Relaxed structures: amorphous Zr87La13 oxide

A learned potential made each cell by melting and quenching, and DFT then relaxed it at 0 K.

A cell of the glass, with its volume free (La4O64Zr29), relaxed in r2SCAN+rVV10:
97
Lattice="10.7901 0 0 0 10.7901 0 0 0 10.7901" pbc="T T T"
O 0.019 2.319 0.421
O 5.487 1.762 0.474
O 3.376 7.061 0.453
O 3.462 3.69 0.68
Zr 2.409 8.797 0.702
O 6.628 5.424 0.759
O 7.526 0.049 0.897
O 0.748 5.836 0.89
O 8.607 8.47 0.916
O 8.157 2.473 0.952
Zr 2.077 2.43 1.174
La 10.013 10.662 1.165
O 2.173 0.304 1.517
O 9.093 4.925 1.632
Zr 9.966 6.834 1.616
Zr 6.751 9.047 1.756
O 0.424 8.699 1.967
Zr 6.639 1.806 2.137
O 5.644 7.318 2.191
Zr 9.787 3.066 2.341
O 5.431 10.498 2.379
O 1.004 3.533 2.578
O 5.663 3.563 2.616
Zr 7.099 5.237 2.68
O 3.072 8.618 2.713
O 3.441 2.148 2.936
Zr 3.57 0.17 2.995
O 10.143 1.22 3.016
O 8.425 6.748 3.219
O 8 3.413 3.469
O 3.144 5.415 3.541
O 0.299 6.593 3.622
O 7.582 9.128 3.612
Zr 4.36 7.106 3.715
Zr 1.211 8.429 3.851
O 7.109 1.007 3.952
Zr 4.353 3.793 4.117
Zr 1.238 4.835 4.164
O 5.718 5.594 4.277
O 2.072 10.347 4.387
O 10.321 3.728 4.789
O 4.982 8.657 4.807
O 4.602 0.462 4.878
Zr 8.86 7.903 4.903
O 10.466 9.067 4.941
Zr 6.443 10.156 5.003
O 2.494 3.289 5.129
La 0.663 1.351 5.301
Zr 7.792 2.448 5.332
O 2.603 7.752 5.298
O 5.641 3.024 5.575
O 9.246 1.178 5.864
Zr 3.372 9.742 5.932
O 1.177 5.317 6.183
O 9.053 6.399 6.172
O 7.868 9.19 6.181
O 3.828 5.381 6.388
O 6.922 0.916 6.595
O 2.891 0.84 6.726
Zr 9.972 4.731 6.715
O 8.124 3.854 6.775
Zr 4.859 1.397 6.892
O 5.123 9.954 6.967
Zr 2.407 3.799 7.161
O 0.634 2.811 7.325
La 5.947 5.003 7.337
Zr 2.736 6.861 7.306
Zr 8.736 10.689 7.427
O 0.122 0.159 7.504
O 2.633 9.023 7.676
O 4.201 3.113 7.779
O 0.778 7.226 7.892
O 9.465 8.954 8.439
O 4.494 7.393 8.492
Zr 0.717 9.217 8.499
O 2.293 5.253 8.636
O 10.259 4.642 8.76
O 5.115 0.873 8.914
O 7.193 6.4 8.929
Zr 5.001 9.412 8.946
O 7.165 10.006 8.923
O 8.976 1.279 9.064
Zr 0.389 1.688 9.148
O 6.636 3.004 9.197
O 4.9 4.875 9.462
Zr 8.106 8.011 9.638
O 2.281 2.232 9.712
Zr 0.712 6.055 9.714
Zr 7.026 1.123 9.903
Zr 4.448 2.936 9.902
O 0.617 10.648 10.024
La 8.295 4.411 10.12
O 1.037 8.099 10.207
O 9.506 6.641 10.306
O 3.658 9.749 10.324
O 6.143 8.366 10.525
Zr 5.112 6.485 10.559

A cell of the glass, with its volume free (La6O67Zr29), relaxed in r2SCAN+rVV10:
102
Lattice="11.0669 0 0 0 11.0669 0 0 0 11.0669" pbc="T T T"
O 3.514 4.588 0.248
O 8.931 6.444 0.321
O 0.383 4.12 0.386
Zr 3.019 0.488 0.492
O 5.894 6.334 0.461
O 8.591 1.64 0.732
Zr 0.091 2.141 0.67
Zr 6.284 1.439 0.766
O 4.062 8.189 0.816
O 2 6.548 0.924
La 6.628 8.558 1.017
O 4.305 2.044 1.085
O 10.779 0.132 1.334
O 10.932 8.191 1.301
Zr 4.125 6.121 1.423
O 5.572 10.711 1.558
O 8.42 10.185 1.724
O 7.812 4.581 1.819
Zr 2.006 8.295 1.949
O 1.774 1.683 2.003
O 2.498 10.268 2.046
La 10.174 5.122 2.304
O 6.822 2.187 2.526
O 10.257 2.712 2.453
Zr 8.746 1.334 2.823
O 5.016 4.929 2.797
Zr 9.755 9.109 2.85
O 8.818 7.357 3.033
O 3.329 7.31 3.113
Zr 1.02 0.169 3.176
La 3.505 2.957 3.174
O 5.88 8.44 3.208
O 0.705 9.047 3.514
Zr 6.812 4.249 3.604
Zr 5.54 10.486 3.639
O 1.486 4.396 3.666
O 10.094 0.045 3.798
O 7.313 0.005 4.153
O 3.9 0.57 4.187
O 8.827 4.935 4.292
O 5.444 2.971 4.494
O 8.664 2.262 4.663
Zr 4.779 7.433 4.684
O 6.467 6.099 4.822
O 9.394 8.979 4.961
Zr 8.6 6.983 5.074
O 1.403 11.05 5.104
O 4.826 9.426 5.287
O 3.232 6.083 5.415
Zr 1.86 4.595 5.572
O 10.707 6.958 5.626
O 2.412 8.687 5.674
Zr 0.359 9.008 5.712
O 3.094 3.054 5.851
La 8.748 0.093 6.013
Zr 9.042 3.661 6.03
Zr 3.247 10.668 5.957
O 6.984 3.87 6.226
Zr 5.169 2.746 6.431
O 11.042 3.974 6.502
O 7.426 7.725 6.559
O 8.775 5.59 6.84
O 4.719 0.733 6.927
O 4.93 7.144 6.867
Zr 6.414 5.722 7.105
O 10.78 10.372 7.076
Zr 2.878 7.232 7.174
O 1.553 5.728 7.327
O 9.167 2.143 7.469
Zr 10.65 6.251 7.57
O 2.061 0.444 7.684
O 4.93 4.339 7.695
O 0.903 8.161 7.664
O 7.402 10.224 7.691
O 3.322 9.259 8.038
La 0.636 2.185 8.117
O 6.436 2.006 8.171
O 9.465 7.687 8.455
Zr 7.541 8.316 8.48
Zr 5.814 0.067 8.569
Zr 1.262 9.938 8.647
O 6.899 6.362 8.98
O 2.078 3.743 9.064
Zr 8.194 2.351 9.332
O 3.121 6.759 9.297
O 8.74 4.194 9.579
O 0.163 6.277 9.611
O 5.812 9.106 9.558
La 4.247 3.129 9.689
O 10.132 1.467 9.877
Zr 3.911 8.483 9.878
O 10.781 9.746 9.972
O 7.32 0.466 10.121
O 4.559 0.662 10.072
Zr 1.745 5.241 10.35
O 8.377 8.955 10.417
O 1.689 1.44 10.461
Zr 10.142 7.751 10.479
O 2.413 9.744 10.462
O 6.513 3.197 10.626
Zr 7.465 5.139 10.918
Zr 9.262 10.818 10.928
